Relaxed point defects in PbCd13Li2Se16 (I-42m)

Each is one defect in a periodic cell, named by the atoms that it adds and removes. Nearby atoms may have rearranged, and its site needn't be the most stable one. Unless it was free, the lattice is the bulk crystal's, which may come from another functional.

One interstitial Ag atom (AgCd26Li4Pb2Se32, net moment 0.5 μB), relaxed in r2SCAN+rVV10 with the lattice free:
65
Lattice="0.0065 0.0065 12.1372 -12.2066 -0.0081 -0.0066 -12.2082 -12.2082 12.1241" pbc="T T T"
Se -7.543 -1.447 1.453
Se -13.795 -1.599 1.578
Cd -6.009 -2.904 2.983
Cd -9.024 -0.095 3.096
Se -7.624 -4.49 4.542
Se -13.652 -4.63 4.623
Se -10.661 -1.527 4.564
Se -4.619 -1.448 4.629
Cd -15.186 -2.99 5.927
Pb -18.276 -6.08 6.082
Li -12.226 -6.051 6.09
Li -6.041 -0.022 6.097
Cd -9.191 -2.975 6.243
Se -13.636 -7.55 7.501
Se -10.719 -4.648 7.498
Se -7.539 -1.432 7.507
Se -16.719 -4.523 7.633
Se -13.725 -1.529 7.595
Se -19.82 -7.624 7.685
Cd -12.242 -3.177 9.04
Cd -3.167 -0.038 9.046
Cd -12.166 -9.018 9.088
Cd -15.103 -6.152 9.138
Cd -6.141 -2.899 9.145
Cd -9.278 -6.009 9.18
Se -10.596 -1.613 10.528
Se -16.735 -7.634 10.601
Se -7.623 -4.531 10.608
Se -19.754 -10.742 10.695
Se -10.732 -7.55 10.701
Se -13.651 -4.631 10.684
Se -4.62 -1.447 10.691
Cd -21.287 -9.091 11.97
Cd -18.208 -6.012 12.039
Cd -15.278 -3.082 11.994
Li -18.283 -12.197 12.134
Li -12.187 -6.079 12.14
Pb -12.215 -0.019 12.09
Cd -15.26 -9.104 12.263
Cd -9.094 -3.056 12.27
Se -16.803 -10.742 13.575
Se -19.759 -7.563 13.621
Se -13.645 -7.547 13.584
Se -10.732 -4.599 13.582
Se -22.823 -10.627 13.694
Se -16.75 -4.554 13.662
Cd -18.209 -9.221 15.122
Cd -15.102 -6.013 15.114
Cd -9.211 -6.005 15.129
Cd -15.337 -12.16 15.211
Cd -12.292 -9.028 15.226
Cd -12.15 -3.133 15.217
Ag -21.269 -9.073 15.327
Se -13.724 -10.665 16.695
Se -16.687 -7.628 16.673
Se -19.732 -10.705 16.778
Se -10.695 -7.528 16.784
Cd -24.4 -12.204 18.207
Cd -21.372 -9.176 18.288
Cd -15.173 -9.195 18.374
Se -16.846 -10.723 19.629
Se -22.888 -10.692 19.776
Cd -21.216 -12.17 21.218
Cd -18.206 -9.282 21.311
Se -13.811 -10.6 22.658
